Relaxed crystal structures

Pd3Cl8 (C2/m), relaxed in r2SCAN+rVV10:
{"group": "C2/m", "cell": {"a": 6.251, "b": 9.941, "c": 10.144, "beta": 123.24}, "sites": [["Pd", "2a", 0, 0, 0], ["Pd", "4i", -0.0215, 0, 0.3273], ["Cl", "4i", 0.4531, 0, 0.1718], ["Cl", "8j", -0.0207, 0.1602, 0.1621], ["Cl", "4h", 0, 0.1604, 0.5]]}

PdCl3 (C2/c), relaxed in r2SCAN+rVV10:
{"group": "C2/c", "cell": {"a": 5.976, "b": 10.404, "c": 11.545, "beta": 100.57}, "sites": [["Pd", "4e", 0, 0.0857, 0.25], ["Pd", "4d", 0.25, 0.25, 0.5], ["Cl", "8f", -0.1273, -0.0725, 0.3641], ["Cl", "8f", 0.1075, 0.25, 0.1197], ["Cl", "8f", -0.3544, 0.092, 0.1231]]}

PdCl3 (P21/c), relaxed in r2SCAN+rVV10:
{"group": "P2_1/c", "cell": {"a": 6.06, "b": 8.935, "c": 7.105, "beta": 108.2}, "sites": [["Pd", "2a", 0, 0, 0], ["Pd", "2c", 0, 0, 0.5], ["Cl", "4e", 0.1674, 0.2386, 0.0438], ["Cl", "4e", 0.2579, -0.0602, 0.3278], ["Cl", "4e", 0.2727, -0.0593, -0.1973]]}

Pd5Cl14 (C2/m), relaxed in r2SCAN+rVV10:
{"group": "C2/m", "cell": {"a": 6.178, "b": 9.941, "c": 17.038, "beta": 123.7}, "sites": [["Pd", "2a", 0, 0, 0], ["Pd", "4i", -0.0137, 0, 0.1997], ["Pd", "4i", -0.0229, 0, 0.3968], ["Cl", "4i", 0.521, 0, 0.1054], ["Cl", "4i", 0.4493, 0, 0.3013], ["Cl", "8j", -0.0039, 0.1595, 0.0999], ["Cl", "8j", -0.0217, 0.1606, 0.2986], ["Cl", "4h", 0, 0.1603, 0.5]]}

Pd5Cl14 (C2/m), relaxed in r2SCAN+rVV10:
{"group": "C2/m", "cell": {"a": 11.36, "b": 10.024, "c": 8.573, "beta": 116.87}, "sites": [["Pd", "2a", 0, 0, 0], ["Pd", "4i", 0.3968, 0, 0.5988], ["Pd", "4i", 0.795, 0, 0.19], ["Cl", "4i", 0.2, 0, 0.322], ["Cl", "4i", 0.5869, 0, 0.8764], ["Cl", "8j", -0.1015, 0.1585, 0.0983], ["Cl", "8j", -0.2973, 0.1587, 0.3001], ["Cl", "4h", 0.5, 0.1596, 0.5]]}

Pd5Cl14 (C2/m), relaxed in r2SCAN:
{"group": "C2/m", "cell": {"a": 6.233, "b": 10.286, "c": 17.118, "beta": 123.23}, "sites": [["Pd", "2a", 0, 0, 0], ["Pd", "4i", -0.018, 0, 0.1991], ["Pd", "4i", -0.0309, 0, 0.3954], ["Cl", "4i", 0.5234, 0, 0.1056], ["Cl", "4i", 0.439, 0, 0.2999], ["Cl", "8j", -0.0048, 0.1535, 0.0998], ["Cl", "8j", -0.0311, 0.1549, 0.2968], ["Cl", "4h", 0, 0.1542, 0.5]]}

Pd5Cl14 (P-1), relaxed in r2SCAN+rVV10:
{"group": "P-1", "cell": {"a": 6.003, "b": 6.06, "c": 14.246, "alpha": 87.08, "beta": 97.79, "gamma": 120.48}, "sites": [["Pd", "1a", 0, 0, 0], ["Pd", "2i", 0.3967, 0.0086, 0.2008], ["Pd", "2i", 0.4625, 0.3455, 0.3983], ["Cl", "2i", 0.3494, 0.3193, 0.096], ["Cl", "2i", 0.0447, -0.2984, 0.0985], ["Cl", "2i", 0.4211, -0.3024, 0.2956], ["Cl", "2i", 0.6903, 0.0124, 0.1094], ["Cl", "2i", 0.736, 0.3281, 0.303], ["Cl", "2i", 0.1151, 0.0237, 0.3057], ["Cl", "2i", 0.8084, 0.6548, 0.4997]]}

Pd5Cl14 (C2), relaxed in r2SCAN+rVV10:
{"group": "C2", "cell": {"a": 5.919, "b": 10.501, "c": 14.263, "beta": 97.21}, "sites": [["Pd", "2a", 0, 0, 0], ["Pd", "4c", 0.384, -0.0013, 0.2017], ["Pd", "4c", 0.2761, 0.1579, 0.4011], ["Cl", "4c", 0.1875, 0.1556, 0.0951], ["Cl", "4c", 0.193, -0.1526, 0.0994], ["Cl", "4c", 0.5607, -0.1576, 0.3002], ["Cl", "4c", 0.6823, -0.0001, 0.1107], ["Cl", "4c", 0.5574, 0.1565, 0.3022], ["Cl", "4c", 0.0831, 0.0098, 0.3016], ["Cl", "2b", 0.5, 0.295, 0.5], ["Cl", "2b", 0, 0.109, 0.5]]}
